Relaxed surfaces of NdCrOS2 (C2/m)

Miller indices refer to the conventional cell with roughly a = 11.4 Å, b = 3.7 Å, c = 7.9 Å, beta = 90.2°. A slab's termination, or an adsorbate's site, needn't be the most stable one. Unless it was free, the lattice is the bulk crystal's, which may come from another functional.

A (001) slab (4 Cr, 4 Nd, 4 O and 8 S atoms, net moment 12.3 μB), relaxed in r2SCAN with the first 8 atoms held:
20
Lattice="3.6937 0 0 -1.8469 5.7597 0 0 0 29.2843" pbc="T T F"
S 1.847 1.561 13.129
Cr 0 0 13.363
S 0 4.199 13.598
Nd 1.847 3.061 15.686
S 0 0.507 15.756
O 0 3.862 16.852
Cr 1.847 0.004 17.326
O 1.847 1.905 17.801
S 0 0.544 7.603
Nd 1.847 2.941 7.919
O 0 3.847 8.807
Cr 1.847 0.011 9.326
O 1.847 1.918 9.898
S 1.847 5.241 10.919
Nd 0 2.723 11.131
S 1.847 5.222 18.835
Nd 0 2.703 19.037
S 1.848 1.532 21.08
Cr 1.847 5.709 21.087
S -0.001 4.309 21.514

A (20-1) slab (12 Cr, 12 Nd, 12 O and 24 S atoms, net moment 36 μB), relaxed in r2SCAN:
60
Lattice="7.3875 0 0 1.8469 9.8022 0 0 0 29.4918" pbc="T T F"
Cr 5.542 3.277 8.148
O 5.542 1.488 8.456
S 1.85 7.174 8.545
S 5.538 7.19 8.526
O 1.846 1.247 8.987
Nd 3.711 0.142 9.163
Nd 7.372 0.132 9.162
S 3.754 4.082 9.156
S 7.329 4.082 9.155
Cr 7.372 6.455 9.95
Cr 3.71 6.458 9.951
Nd 1.846 2.687 11.024
S 7.393 8.617 11.149
O 3.775 1.338 11.16
O 7.305 1.339 11.159
S 3.688 8.621 11.17
Nd 5.541 2.878 11.354
S 1.847 5.671 11.38
S 5.541 5.778 11.454
Cr 1.835 9.644 12.465
Cr 5.552 9.641 12.468
S 3.671 3.767 13.345
S 7.41 3.763 13.345
Nd 3.693 6.728 13.579
Nd 7.389 6.716 13.584
S 1.847 0.808 13.748
O 1.843 8.135 13.691
O 5.544 8.145 13.702
S 5.541 0.795 13.792
Cr 1.847 3.025 14.746
Cr 5.541 3.025 14.746
S 1.847 5.242 15.744
S 5.54 5.254 15.699
O 3.697 7.717 15.801
O 7.384 7.707 15.79
Nd 1.848 9.123 15.913
Nd 5.539 9.135 15.907
S 3.671 2.286 16.147
S 7.41 2.282 16.147
Cr 3.706 6.208 17.026
Cr 7.376 6.21 17.024
S 5.54 0.271 18.038
S 1.847 0.378 18.112
Nd 5.541 3.171 18.138
O 3.776 4.711 18.333
O 7.306 4.712 18.332
S 1.853 7.231 18.322
S 5.535 7.234 18.343
Nd 1.848 3.362 18.468
Cr 1.831 9.394 19.541
Cr 5.556 9.396 19.542
S 3.753 1.967 20.337
S 7.327 1.968 20.335
Nd 3.709 5.918 20.33
Nd 7.371 5.907 20.329
O 1.847 4.803 20.504
S 3.691 8.677 20.946
O 5.539 4.562 21.036
S 7.39 8.662 20.966
Cr 5.54 2.773 21.344

A (40-1) slab (16 Cr, 16 Nd, 16 O and 32 S atoms, net moment 48.2 μB), relaxed in r2SCAN with the first 34 atoms held:
80
Lattice="3.6937 0 0 0 33.7425 0 0 0 26.3435" pbc="T T F"
Nd 1.847 4.22 11.194
Nd 0 21.091 11.194
O 0 2.85 11.547
S 0 12.478 11.477
O 1.847 19.721 11.547
S 1.847 29.35 11.477
Cr 0 14.9 11.819
Cr 1.847 31.771 11.819
O 1.847 10.078 12.09
O 0 26.949 12.09
S 1.847 0.45 12.161
S 0 17.321 12.161
Nd 0 8.708 12.444
Nd 1.847 25.58 12.444
S 0 5.792 12.978
S 1.847 22.663 12.978
Cr 0 1.753 13.172
Cr 1.847 18.625 13.172
S 1.847 14.586 13.366
S 0 31.457 13.366
Nd 1.847 11.67 13.9
Nd 0 28.541 13.9
S 1.847 3.057 14.182
S 0 19.928 14.182
O 0 10.3 14.253
O 1.847 27.171 14.253
Cr 1.847 5.478 14.525
Cr 0 22.35 14.525
O 0 0.657 14.796
O 1.847 17.528 14.796
S 1.847 7.9 14.867
S 0 24.771 14.867
Nd 0 16.158 15.15
Nd 1.847 33.029 15.15
S 0 5.521 7.757
S 0 16.322 7.826
Cr 1.847 4.177 7.895
S 1.847 33.521 8.018
Nd 0 13.665 8.747
S 1.847 22.217 8.679
O 0 29.292 8.84
Nd 1.847 30.575 8.77
O 1.847 12.366 8.851
Cr 0 7.522 9.121
O 1.847 2.887 9.224
Cr 1.847 24.242 9.383
S 0 9.816 9.483
O 0 19.475 9.474
S 1.847 26.651 9.495
Nd 0 1.138 9.63
Nd 1.847 18.227 9.608
S 1.847 15.281 10.331
S 1.847 7.046 10.419
Cr 1.847 11.143 10.391
Cr 0 27.995 10.387
S 0 32.124 10.355
S 0 24.005 10.711
S 1.847 30.116 15.632
S 0 13.332 15.924
S 0 5.097 16.013
Cr 0 9.235 15.953
S 1.847 21.997 15.989
Cr 1.847 26.126 15.957
Nd 0 2.151 16.736
Nd 1.847 19.24 16.713
S 0 27.47 16.849
O 1.847 0.903 16.869
S 1.847 10.563 16.861
Cr 0 29.878 16.961
O 0 17.491 17.119
Cr 1.847 12.856 17.222
O 0 8.012 17.493
O 1.847 24.829 17.504
Nd 1.847 6.713 17.596
Nd 0 23.546 17.574
S 0 31.904 17.664
S 0 20.599 18.326
Cr 0 16.201 18.448
S 1.847 4.056 18.517
S 1.847 14.857 18.587

A (201) slab (6 Cr, 6 Nd, 6 O and 12 S atoms, net moment 18 μB), relaxed in r2SCAN with the first 10 atoms held:
30
Lattice="3.6937 0 0 -1.8469 9.7933 0 0 0 28.8142" pbc="T T F"
S 1.847 1.389 12.422
Cr 1.847 9.616 12.937
S 0 8.049 13.452
S 1.847 5.304 14.142
Nd 0 2.945 14.447
O 0 0.555 14.754
Cr 0 6.41 15.267
O 1.847 2.472 15.78
Nd 1.847 0.082 16.088
S 1.847 7.517 16.393
S 1.847 7.844 7.885
Cr 0 6.351 8.533
S 1.847 4.845 8.861
S 0 1.877 9.324
Nd 0 9.391 9.787
O 0 7.027 10.247
Cr 1.847 3.01 10.459
O 1.847 8.895 11.154
Nd 1.847 6.468 11.471
S 0 4.071 11.684
S 0 4.779 17.055
Cr 1.847 3.247 17.528
S 0 1.679 18.121
S 0 8.77 19.131
Nd 1.847 6.357 19.173
O 1.847 3.965 19.334
Cr 0 0.264 20.044
O 0 5.758 20.414
Nd 0 3.505 20.527
S 1.847 1.311 21.309
